Relaxed surfaces of CuPSe (Pnma)

Miller indices refer to the conventional cell with roughly a = 11.3 Å, b = 3.7 Å, c = 5.5 Å. A slab's termination, or an adsorbate's site, needn't be the most stable one. Unless it was free, the lattice is the bulk crystal's, which may come from another functional.

A (011) slab (16 Cu, 16 P and 16 Se atoms), relaxed in r2SCAN+rVV10:
48
Lattice="6.5366 0 0 0 11.4838 0 0 0 24.1619" pbc="T T F"
Se 1.321 7.587 7.141
Se 4.589 9.638 7.141
P 4.225 5.945 7.177
P 0.957 11.28 7.177
Se 1.971 1.831 7.549
Se 5.24 3.911 7.549
Cu 4.273 1.786 7.714
Cu 1.005 3.956 7.714
Cu 5.563 7.583 7.891
Cu 2.295 9.642 7.891
P 5.507 0.02 8.023
P 2.238 5.722 8.023
Cu 2.337 1.794 9.957
Cu 5.605 3.948 9.957
P 2.348 5.932 10.295
Se 5.805 7.616 10.295
Se 2.537 9.61 10.295
P 5.616 11.294 10.295
Se 0.024 1.867 10.726
Se 3.292 3.875 10.726
P 3.456 0.131 10.926
P 0.188 5.611 10.926
Cu 3.54 7.598 11.072
Cu 0.271 9.628 11.072
Cu 0.214 1.856 13.09
Cu 3.482 3.886 13.09
P 0.297 5.873 13.236
P 3.566 11.353 13.236
Se 3.73 7.609 13.436
Se 0.462 9.617 13.436
P 1.406 0.19 13.866
Se 4.485 1.874 13.866
Se 1.217 3.868 13.866
P 4.674 5.552 13.866
Cu 1.417 7.535 14.204
Cu 4.685 9.69 14.204
P 4.784 5.762 16.139
P 1.515 11.464 16.139
Cu 4.727 1.842 16.271
Cu 1.459 3.9 16.271
Cu 6.017 7.528 16.447
Cu 2.749 9.698 16.447
Se 1.783 7.573 16.613
Se 5.051 9.653 16.613
P 6.065 0.203 16.985
Se 2.433 1.845 17.021
Se 5.701 3.897 17.021
P 2.797 5.539 16.985

A (100) slab (4 Cu, 4 P and 4 Se atoms), relaxed in r2SCAN+rVV10:
12
Lattice="3.7032 0 0 0 5.3864 0 0 0 23.6554" pbc="T T F"
Se 0.926 1.674 6.955
Cu 2.777 3.027 7.553
P 2.777 4.769 8.839
P 0.926 0.787 9.033
Cu 0.926 2.193 10.712
Se 2.777 3.712 10.861
Se 0.926 1.019 12.794
Cu 2.777 4.886 12.943
P 2.777 3.48 14.623
P 0.926 2.076 14.817
Cu 0.926 0.334 16.102
Se 2.777 4.367 16.701

A (312) slab (24 Cu, 24 P and 24 Se atoms), relaxed in r2SCAN+rVV10:
72
Lattice="9.1579 0 0 -0.1732 13.2127 0 0 0 23.9905" pbc="T T F"
Se 0.248 12.355 6.695
Se 6.348 1.243 6.954
P 3.451 3.168 7.244
Se 3.225 5.445 7.176
P 5.503 9.931 7.295
Se 0.008 7.924 7.387
P 3.371 9.945 7.433
P 5.596 3.265 7.509
Cu 2.256 11.836 7.589
Cu 8.552 0.962 7.659
Cu 6.843 8.233 7.755
Cu 1.148 5.962 8.033
Cu 8.876 11.253 8.709
Se 3.512 0.171 9.011
Se 6.454 11.153 8.998
Cu 5.915 0.216 9.097
P 0.454 2.168 9.118
Cu 6.613 4.38 9.11
Se 9.003 4.401 9.165
Cu 3.495 6.716 9.201
P 2.745 8.801 9.22
P 0.475 9.185 9.184
P 2.73 2.334 9.289
Se 5.933 6.69 9.297
Se 0.288 12.382 10.836
P 6.689 1.132 10.96
Cu 0.583 5.756 10.99
P 8.921 7.795 10.95
Se 3.398 10.047 11.039
Cu 5.775 9.994 10.962
Cu 2.679 12.321 11.029
Cu 3.604 3.227 11.1
P 6.625 7.967 11.066
P 8.997 1.338 11.154
Se 5.993 3.302 11.151
Se 2.98 5.527 11.217
P 3.675 0.026 12.837
Se 0.362 9.05 12.774
Se 6.506 11.275 12.839
P 5.874 6.609 12.925
Cu 8.895 11.35 12.89
P 5.984 0.232 13.03
Cu 0.662 2.256 12.962
Se -0.057 4.53 12.951
Cu 6.725 4.582 13.028
P 3.578 6.781 13.04
Cu 2.758 8.82 13
Se 3.054 2.195 13.154
Se 6.566 7.886 14.693
P 0.612 12.243 14.701
P 2.866 5.392 14.807
P 0.596 5.775 14.771
Cu 9.004 7.86 14.79
Se 3.496 10.176 14.825
Cu 6.758 1.148 14.894
Cu 5.886 10.197 14.88
P 2.888 12.408 14.872
Se 0.002 1.192 14.98
Se 6.046 3.424 14.993
Cu 3.623 3.323 15.282
Cu 2.193 8.615 15.958
Cu 5.657 6.344 16.235
Cu 4.12 0.402 16.331
Cu 1.085 2.74 16.402
P 6.904 11.312 16.482
P -0.03 4.631 16.557
Se 3.334 6.652 16.603
P 6.996 4.646 16.696
P -0.11 11.408 16.746
Se 0.116 9.132 16.814
Se 6.324 0.121 17.037
Se 3.093 2.221 17.296

A (013) slab (28 Cu, 28 P and 28 Se atoms), relaxed in r2SCAN+rVV10:
84
Lattice="11.4838 0 0 0 12.3464 0 0 0 24.6958" pbc="T T F"
Se 2.914 0.518 7.048
Se 2.828 6.691 7.048
P 5.192 0.534 7.348
P 0.55 6.707 7.348
Se 7.407 3.803 7.601
Se 9.818 9.976 7.601
P 11.468 4.642 7.733
P 5.758 10.815 7.733
Cu 3.642 4.841 8.24
Cu 2.1 11.014 8.24
Cu 7.946 5.829 8.411
Cu 9.279 12.002 8.411
Cu 9.61 3.975 8.757
Cu 7.615 10.148 8.757
Se 1.679 3.668 8.864
P 5.475 3.816 8.877
Se 4.063 9.841 8.864
P 0.267 9.989 8.877
Cu 1.863 1.216 9.113
Cu 3.879 7.389 9.113
P 5.632 1.573 9.363
P 0.11 7.746 9.363
Se 9.567 1.59 9.503
Se 7.658 7.763 9.503
P 0.104 0.854 10.403
P 5.638 7.027 10.403
Cu 7.444 0.924 10.473
Se 3.783 1.052 10.543
Cu 9.782 7.097 10.473
Se 1.959 7.225 10.543
P 5.953 4.81 10.874
Cu 1.848 4.877 10.915
P 11.273 10.983 10.874
Cu 3.894 11.05 10.915
Se 9.677 4.755 11.063
Se 7.549 10.928 11.063
Se 3.952 4.448 11.973
Se 1.79 10.621 11.973
Cu 7.628 4.108 12.067
Cu 9.598 10.281 12.067
P 0.14 4.271 12.161
P 5.602 10.444 12.161
P 11.344 2.008 12.535
P 5.882 8.181 12.535
Cu 3.856 2.171 12.629
Cu 1.886 8.344 12.629
Se 7.532 1.831 12.723
Se 9.694 8.004 12.723
Se 1.807 1.524 13.633
Se 3.935 7.697 13.633
Cu 9.636 1.402 13.781
P 5.531 1.469 13.822
P 0.211 7.642 13.822
Cu 7.59 7.575 13.781
Se 7.701 5.227 14.152
Cu 4.04 5.355 14.223
Se 9.525 11.4 14.152
Cu 1.702 11.528 14.223
P 11.38 5.425 14.293
P 5.846 11.598 14.293
Se 1.916 4.689 15.193
Se 3.825 10.862 15.193
P 5.851 4.706 15.333
P 11.374 10.879 15.333
Cu 9.621 5.063 15.583
Cu 7.605 11.236 15.583
P 6.009 2.463 15.819
Se 9.805 2.611 15.832
P 11.217 8.636 15.819
Se 7.421 8.784 15.832
Cu 1.874 2.304 15.939
Cu 3.868 8.477 15.939
Cu 3.537 0.45 16.285
Cu 2.205 6.623 16.285
Cu 7.842 1.438 16.456
Cu 9.384 7.611 16.456
P 0.016 1.637 16.963
P 5.726 7.81 16.963
Se 4.077 2.476 17.095
Se 1.665 8.649 17.095
P 6.292 5.745 17.347
P 10.934 11.918 17.347
Se 8.57 5.761 17.648
Se 8.656 11.934 17.648

A (511) slab (24 Cu, 24 P and 24 Se atoms), relaxed in r2SCAN+rVV10:
72
Lattice="6.5366 0 0 -2.5834 19.0966 0 0 0 24.9051" pbc="T T F"
Se 1.495 11.658 7.123
Se 0.281 15.387 7.211
P -1.507 18.299 7.534
P 4.425 9.036 7.834
Se 1.802 1.297 7.943
Se 0.476 4.756 7.947
Cu 2.451 15.033 7.904
P 2.903 7.611 8.042
Cu 3.359 12.485 8.009
Cu 2.125 9.741 8.464
Cu 4.868 4.445 8.85
Cu 1.011 13.251 8.836
P -0.527 16.736 8.82
Cu 6.441 0.464 9.066
P 3.965 15.841 9.212
Se -0.297 9.082 9.297
Se -1.327 12.808 9.307
P 3.304 5.878 9.416
Se 4.867 2.202 9.811
P 1.114 5.446 9.942
Cu 2.436 1.783 10.192
Se 3.044 17.721 10.233
Cu 0.727 17.115 10.575
Cu -0.034 7.168 10.7
Cu -1.183 10.803 10.735
P 2 13.632 10.79
P 4.213 14.266 10.772
Se 2.947 10.364 10.858
P 1.327 3.443 11.16
Se 4.25 6.647 11.329
Se -0.096 19.03 11.729
P 5.661 3.021 11.781
Se 1.159 15.33 12.092
Cu -2.402 18.495 12.216
Cu 3.245 8.537 12.339
P 2.163 11.932 12.313
Cu -1.107 14.641 12.53
P -0.025 11.246 12.556
Cu 4.54 4.683 12.653
Se 0.979 7.848 12.777
P 5.597 1.061 13.088
Se 2.234 4.148 13.14
Se -2.112 16.531 13.54
P 3.395 0.639 13.709
Se -0.809 12.815 14.011
P 4.461 8.912 14.097
P 0.138 9.546 14.079
Cu 3.321 12.375 14.134
Cu 2.172 16.01 14.169
Cu 1.411 6.063 14.294
Se 5.631 5.457 14.636
Cu 2.285 2.298 14.677
P 1.024 17.732 14.927
Se -0.146 1.88 15.058
P -1.165 17.3 15.453
Se 3.466 10.37 15.562
Se 2.435 14.096 15.572
P 4.71 7.337 15.657
Cu 4.817 3.618 15.803
P 2.665 6.442 16.049
Cu 1.127 9.927 16.033
Cu 3.807 18.733 16.019
Cu 0.014 13.437 16.405
P -0.765 15.567 16.827
Se 2.92 2.785 16.926
Cu -1.221 10.693 16.86
Se 1.663 18.422 16.922
Cu -0.313 8.145 16.965
P 4.25 14.142 17.035
P 3.645 4.879 17.335
Se 1.857 7.791 17.658
Se 0.643 11.52 17.746

A (010) slab (12 Cu, 12 P and 12 Se atoms), relaxed in r2SCAN+rVV10:
36
Lattice="5.3864 0 0 0 11.4838 0 0 0 23.3979" pbc="T T F"
Se 1.824 4.09 6.829
Se 0.869 9.832 6.829
P 2.139 0.166 7.218
P 0.554 5.908 7.218
Cu 1.032 2.029 7.587
Cu 1.661 7.771 7.587
Cu 3.155 3.915 8.82
Cu 4.924 9.657 8.82
Se 4.458 1.891 8.866
P 4.656 5.555 8.911
Se 3.622 7.633 8.866
P 3.424 11.297 8.911
Cu 0.591 1.796 10.733
Cu 2.102 7.538 10.733
P 2.052 0.135 10.795
Se 1.776 3.878 10.783
P 0.641 5.877 10.795
Se 0.917 9.62 10.783
Se 4.469 1.864 12.615
P 4.745 5.607 12.603
Se 3.61 7.606 12.615
P 3.335 11.348 12.603
Cu 3.284 3.946 12.665
Cu 4.795 9.688 12.665
P 1.963 0.187 14.487
Se 1.764 3.851 14.532
P 0.731 5.929 14.487
Se 0.929 9.593 14.532
Cu 0.462 1.826 14.578
Cu 2.231 7.568 14.578
Cu 3.725 3.713 15.81
Cu 4.355 9.455 15.81
P 4.832 5.576 16.18
P 3.247 11.318 16.18
Se 4.517 1.652 16.569
Se 3.562 7.394 16.569

A (212) slab (24 Cu, 24 P and 24 Se atoms), relaxed in r2SCAN+rVV10 with the first 26 atoms held:
72
Lattice="9.1579 0 0 -3.1681 12.2823 0 0 0 25.9401" pbc="T T F"
Cu -0.234 9.728 10.724
P 2.909 7.524 11.143
P 0.605 7.771 11.215
Cu 3.748 5.566 11.634
Se 6.133 5.424 11.721
Cu 6.83 3.148 11.882
Se 0.057 3.197 12.041
P 0.692 1.003 12.142
P 2.996 1.236 12.252
Se 0.463 11.325 12.354
Cu 2.848 11.374 12.513
Se 3.544 9.098 12.674
Cu 5.929 8.956 12.761
P -0.086 6.751 13.179
P 6.768 6.998 13.252
Cu 0.753 4.794 13.671
Se 3.138 4.651 13.757
Cu 3.835 2.376 13.918
Se 6.22 2.425 14.077
P 6.855 0.231 14.179
P 0.001 0.464 14.289
Se -2.532 10.552 14.39
Cu -0.147 10.601 14.55
Se 0.549 8.326 14.71
Cu 2.935 8.183 14.797
P 6.078 5.979 15.216
P -0.551 8.933 7.135
P 6.612 8.347 7.265
Se 3.186 7.126 7.515
Se 6.357 4.701 7.682
Cu 0.88 7.391 7.881
Se 0.294 0.499 7.984
P 6.586 2.457 8.076
P -0.433 2.602 8.33
Cu 4.258 5.235 8.466
Se 0.275 10.628 8.511
Cu 2.414 0.46 8.888
Cu 2.491 10.451 9.137
P 3.553 8.566 9.198
P 5.837 8.307 9.306
Cu 6.623 6.248 9.52
Se -0.089 6.208 9.667
Cu 0.583 3.884 9.8
Se 2.983 3.992 9.955
P 3.608 1.776 10.133
P 5.883 2.046 10.235
Se 3.493 12.177 10.339
Cu 5.939 12.249 10.32
Se 6.547 9.933 10.692
P 3.808 6.253 15.228
Se 0.043 3.928 15.778
Cu 0.768 1.652 16
Cu 6.752 3.969 16.002
Se 3.191 1.636 16.099
P 0.773 11.759 16.157
P 3.059 12.02 16.304
Se 3.654 9.79 16.487
Cu 6.062 9.763 16.601
Se 6.763 7.454 16.826
Cu 0.069 7.445 16.914
P 3.062 5.159 17.099
Cu 4.326 3.362 17.258
P 0.908 5.408 17.268
Cu 7.278 1.235 17.495
Cu 5.733 5.537 17.926
Cu 2.449 8.41 17.959
P -2.1 11.16 17.984
Se 0.326 0.96 18.28
Se 6.375 3.282 18.326
P 0.055 11.288 18.296
Se 0.34 9.052 18.686
Se 3.63 6.548 18.766

A (211) slab (16 Cu, 16 P and 16 Se atoms), relaxed in r2SCAN+rVV10:
48
Lattice="6.5366 0 0 -2.3407 13.0049 0 0 0 24.6646" pbc="T T F"
Se 0.31 7.958 7.168
Se 5.018 1.056 7.361
P 3.123 9.491 7.936
Cu 0.581 1.616 7.965
P 4.282 3.088 8.055
Cu 4.734 8.003 8.134
Se 1.414 4.775 8.748
P 2.262 2.677 8.774
P 1.095 9.28 8.76
Cu -0.121 11.03 9.257
Se 4.099 11.015 9.327
Cu 5.685 4.214 9.378
Cu 5.611 0.262 9.609
Se 4.629 6.392 9.884
Se 0.97 12.827 10.261
Cu 2.313 6.11 10.484
P 1.193 7.977 10.649
P 2.365 1.822 10.887
P 0.211 1.232 11.252
P -0.982 7.899 11.348
Cu 4.422 9.805 11.411
Se 5.831 3.302 11.623
Se 2.114 9.521 12.067
Cu 3.585 2.904 12.345
Cu 1.097 11.649 12.32
Se 2.567 5.032 12.597
Se -1.15 11.252 13.042
Cu 0.259 4.748 13.253
P -0.873 6.654 13.317
P 0.275 0.317 13.412
P 2.316 12.731 13.778
P 3.489 6.576 14.016
Cu 2.368 8.443 14.181
Se 3.711 1.726 14.404
Se 0.052 8.161 14.781
Cu 1.411 1.287 15.055
Se 0.583 3.538 15.338
Cu -1.004 10.339 15.287
Cu 4.802 3.523 15.408
P 3.586 5.273 15.905
Se 3.268 9.778 15.916
P 2.419 11.876 15.89
Cu -0.053 6.55 16.53
P 0.4 11.466 16.609
P 1.559 5.062 16.728
Cu 4.1 12.937 16.7
Se 2.004 0.492 17.304
Se 4.372 6.595 17.497

A (321) slab (28 Cu, 28 P and 28 Se atoms), relaxed in r2SCAN+rVV10:
84
Lattice="11.3915 0 0 -3.89 12.6283 0 0 0 24.2653" pbc="T T F"
Se 8.85 0.65 7.037
Se 0.398 9.987 7.14
P -1.884 8.711 7.346
P 10.759 1.879 7.36
P 4.51 2.249 7.5
Se 7.024 4.117 7.477
Se -1.224 6.583 7.453
P 2.078 8.512 7.585
Cu 1 0.583 8.007
Cu 5.389 5.615 8.02
Cu 3.412 3.954 8.245
Cu 5.012 11.225 8.25
Se 7.434 11.141 8.444
Se 3.184 0.702 8.645
Cu 9.018 4.816 8.706
Cu 0.744 7.163 8.737
P 3.743 9.457 8.765
P 6.169 2.551 8.882
Cu 7.569 0.793 9.046
P 10.267 3.032 9.188
Se 1.687 5.061 9.213
Se 4.938 7.501 9.213
Cu 0.263 11.207 9.168
P 8.529 9.26 9.285
Cu 3.903 5.515 10.242
Se 2.257 11.924 10.238
Cu 7.06 7.971 10.313
P 0.79 3.301 10.393
P -1.078 10.009 10.446
Se 9.329 1.463 10.541
Cu 6.498 11.937 10.528
Cu 2.203 1.63 10.63
P 5.321 3.849 10.687
Se 8.096 5.846 10.671
Se -0.065 7.992 10.817
P 3.212 9.935 10.896
Cu -1.222 6.177 11.826
P 5.161 10.694 11.767
Se -2.904 12.579 11.84
Se 4.15 2.273 11.911
P 7.142 4.264 12.028
Cu 1.95 8.533 11.991
P 0.081 4.476 12.238
Cu 5.273 0.207 12.275
Cu 8.445 2.563 12.44
Se 3.073 6.467 12.354
Se 6.237 8.79 12.425
P -1.828 10.674 12.498
Se 7.288 0.748 13.449
P 0.121 11.434 13.369
Se -0.873 2.895 13.594
P 1.902 4.891 13.578
Cu 5.02 7.11 13.635
Se -2.107 7.278 13.725
Cu 8.226 9.432 13.737
P 4.411 11.359 13.819
P 6.433 5.44 13.872
Cu 0.163 0.769 13.952
Cu 3.32 3.225 14.023
Se 1.076 9.445 14.027
P 6.195 12.109 14.98
Se 2.285 1.24 15.052
Se 5.536 3.679 15.052
P 8.347 5.708 15.077
Cu 3.07 10.161 15.097
Cu -0.346 7.948 15.22
P 1.054 6.189 15.383
Cu 6.479 1.578 15.528
P -0.41 11.912 15.5
Cu 9.596 3.925 15.56
Se 4.038 8.039 15.62
Se 7.291 10.228 15.821
Cu 3.811 4.787 16.02
Cu -1.679 10.144 16.015
Cu 1.834 3.126 16.245
Cu 6.223 8.158 16.258
P 5.145 0.229 16.68
Se 8.447 2.158 16.812
Se 0.199 4.624 16.788
P 2.713 6.492 16.765
P 9.107 0.03 16.92
P 7.855 6.861 16.906
Se 2.935 11.382 17.125
Se -1.627 8.091 17.229

A (213) slab (28 Cu, 28 P and 28 Se atoms), relaxed in r2SCAN+rVV10:
84
Lattice="12.3464 0 0 -5.6821 11.9297 0 0 0 24.7295" pbc="T T F"
Se -0.321 5.794 7.017
Se 2.792 11.412 7.043
Se 5.422 8.219 7.639
P -0.635 3.707 7.689
Se 2.408 1.72 7.835
P -1.368 9.606 7.866
P -3.38 8.971 7.969
Cu 3.223 9.305 8.005
Cu 8.366 1.469 8.143
Se 8.403 5.545 8.325
Cu -0.463 7.642 8.49
P 1.402 3.56 8.623
Cu 4.551 11.649 8.615
Cu 6.291 6.352 8.768
P 8.502 3.407 9.114
Se 1.906 7.612 9.085
P 5.581 9.769 9.219
Se -0.535 11.276 9.243
Cu 4.254 1.558 9.274
Cu 1.932 11.164 9.409
Cu 2.338 5.288 9.625
P -1.66 3.569 9.711
P 7.817 9.497 9.719
Se 11.337 1.371 9.907
Se 4.71 5.206 10.035
Cu 8.554 7.395 9.993
Cu 1.433 1.605 10.085
P 5.177 3.028 10.617
P 2.37 9.28 10.601
Se -1.42 7.136 10.681
Se -3.848 11.233 10.976
P 7.447 3.147 11.113
P 4.591 8.891 11.119
Se 7.984 0.924 11.251
Cu -0.996 4.901 11.314
Cu -1.511 10.748 11.346
Cu 5.217 6.864 11.683
Se 1.37 4.875 11.791
Cu 10.296 0.896 12.015
P 1.912 2.667 12.052
Se 7.597 6.72 12.133
P -0.933 8.803 12.158
P 1.318 8.493 12.572
Se 5.135 10.575 12.596
P 4.156 2.699 12.678
Cu 8.118 4.47 12.714
Se 4.698 0.491 12.939
Cu -4.832 10.432 13.046
Cu 7.064 0.465 13.415
Cu 1.897 6.548 13.383
Se -1.916 4.442 13.478
P 10.967 2.219 13.616
P 8.141 8.405 13.611
Se 4.233 6.063 13.754
Se 1.805 10.16 14.049
P 0.891 2.338 14.113
P -1.985 8.016 14.129
Cu 4.635 3.761 14.645
Se 1.358 0.16 14.694
Cu 4.178 9.901 14.736
Se 7.077 3.995 14.822
P 7.728 1.797 15.019
P 4.915 7.799 15.01
Cu 3.729 0.078 15.105
Cu -1.546 6.132 15.32
Cu 1.814 3.808 15.456
Se 0.92 6.02 15.486
P 7.151 7.527 15.51
P 9.912 1.959 15.616
Se -1.52 9.684 15.644
Cu 6.441 10.943 15.961
P 4.666 1.806 16.106
Cu 8.181 5.647 16.115
Cu 0.849 9.653 16.239
Se 4.329 11.75 16.405
Cu 10.048 3.897 16.586
Cu -2.837 7.99 16.724
P 3.766 8.324 16.76
Se 3.659 3.646 16.895
P 1.754 7.69 16.863
P 6.703 1.659 17.04
Se 7.31 9.076 17.091
Se -2.406 5.884 17.687
Se 0.706 11.502 17.712

A (512) slab (28 Cu, 28 P and 28 Se atoms), relaxed in r2SCAN+rVV10:
84
Lattice="9.1579 0 0 -3.3414 15.8266 0 0 0 24.9377" pbc="T T F"
Se 0.005 1.4 6.725
Se 5.997 9.186 7.388
P 6.33 3.176 7.663
P 2.326 11.268 7.744
Se 6.187 13.733 7.668
Cu 3.726 9.56 7.796
Cu 1.948 1.16 7.869
P 8.486 3.172 7.896
P 0.194 11.288 7.869
Se 6.198 5.432 8.095
Cu -0.934 13.104 8.418
Se 3.091 15.757 8.6
Cu 5.516 15.739 8.713
Se 2.883 7.628 8.959
Cu 4.144 5.602 9.119
P 3.433 1.715 9.325
P -0.423 9.784 9.348
Cu 0.589 7.864 9.416
P 6.458 10.054 9.361
Cu 5.718 12.191 9.402
P 5.742 1.869 9.486
Cu 0.369 3.839 9.708
Se 3.303 12.097 9.669
Se 2.773 3.874 9.842
Se 0.184 14.217 10.175
Cu 6.459 6.252 10.346
Cu 2.573 14.248 10.377
Se -0.262 6.015 10.542
P 0.485 0.314 10.756
P 5.775 8.308 10.812
P 3.475 8.54 10.967
P 2.799 0.405 11.055
Cu 2.625 10.534 11.323
Se 0.244 10.565 11.414
Se -0.196 2.37 11.499
Cu 6.56 2.374 11.459
Se 6.29 12.791 11.712
Cu 3.542 4.786 11.922
Cu -0.481 12.769 11.934
Se 5.949 4.601 12.053
P 2.743 6.78 12.381
P 3.333 14.685 12.389
P 5.651 14.809 12.549
P 0.425 6.888 12.557
Se 6.377 9.067 12.885
Cu 3.649 0.898 13.004
Cu -0.373 8.882 13.016
Se 6.036 0.877 13.226
Se 3.364 11.298 13.439
Se 2.924 3.103 13.524
Cu 5.766 11.294 13.479
Cu 0.543 3.134 13.615
P 0.369 13.263 13.882
P -0.306 5.128 13.971
P 6.551 5.36 14.126
P 2.683 13.354 14.182
Se 3.43 7.653 14.396
Cu 5.868 7.416 14.592
Cu -2.747 15.246 14.561
Se -0.358 15.277 14.762
Se 0.395 9.794 15.095
Cu 2.799 9.829 15.23
Se -0.134 1.57 15.269
Cu 6.608 1.477 15.536
Cu 2.579 5.804 15.522
P 6.584 11.799 15.452
P 5.868 3.614 15.576
P 3.591 3.884 15.59
P -0.265 11.953 15.613
Cu -0.976 8.065 15.819
Se 0.285 6.04 15.978
Cu 3.468 13.755 16.224
Se 5.894 13.738 16.338
Cu 4.102 0.563 16.52
Se 6.128 8.235 16.842
P 3.84 10.496 17.042
P 2.974 2.38 17.069
Cu -0.558 4.108 17.142
Cu 1.22 12.508 17.069
P 0.842 2.4 17.194
P 5.997 10.492 17.275
Se 2.797 15.761 17.269
Se 6.329 4.482 17.549
Se 3.163 12.268 18.213

A (112) slab (20 Cu, 20 P and 20 Se atoms), relaxed in r2SCAN+rVV10 with the first 24 atoms held:
60
Lattice="9.1579 0 0 2.9949 11.6886 0 0 0 24.6934" pbc="T T F"
P 3.687 3.691 10.505
P 2.909 9.531 10.525
P 5.991 3.939 10.573
P 9.763 9.787 10.553
Se 6.626 1.797 11.055
Cu 9.011 1.873 11.204
Cu 3.748 7.689 11.35
Se 6.133 7.564 11.46
Se 3.544 11.348 11.758
Cu 5.929 11.223 11.869
Cu 6.83 5.351 12.015
Se 9.215 5.427 12.163
P 9.85 3.285 12.645
P 2.996 3.533 12.713
P 9.072 9.125 12.665
P 6.768 9.381 12.693
Se 3.631 1.391 13.195
Cu 6.016 1.467 13.343
Cu 9.911 7.283 13.49
Se 3.138 7.158 13.6
Se 9.707 10.942 13.898
Cu 2.935 10.817 14.009
Cu 3.835 4.945 14.155
Se 6.22 5.021 14.303
Se 3.096 8.586 7.127
Se 6.409 0.169 7.151
Se 6.31 6.169 7.629
Cu 10.165 9.724 7.682
Cu 8.507 0.267 8.037
Cu 4.223 6.9 8.29
P 6.648 4.029 8.375
P 5.818 9.975 8.412
P 8.781 4.326 8.492
P 3.685 10.264 8.495
Se 9.603 2.218 8.865
Cu 6.64 8.022 9.127
Se 9.103 8.071 9.181
Cu 2.674 2.095 9.454
Cu 9.11 11.637 9.485
Se 6.668 11.686 9.652
Cu 9.757 5.821 9.834
Se 3.012 5.827 9.974
P 3.875 8.976 14.701
P 6.95 2.88 14.753
P 9.228 3.128 14.83
P 6.14 8.771 14.827
Cu 7.192 6.923 15.231
Se 0.736 1.001 15.389
Cu 3.181 1.011 15.515
Cu 1.262 4.654 15.813
Se 9.406 6.818 15.848
Cu 8.969 10.572 16.199
Se 6.581 10.448 16.257
Se 3.434 4.723 16.59
Cu 11.369 11.338 16.609
P 4.143 2.6 16.704
P 3.039 9.238 16.773
P 10.146 8.762 16.896
P 6.287 2.824 16.956
Se 6.592 0.695 17.711
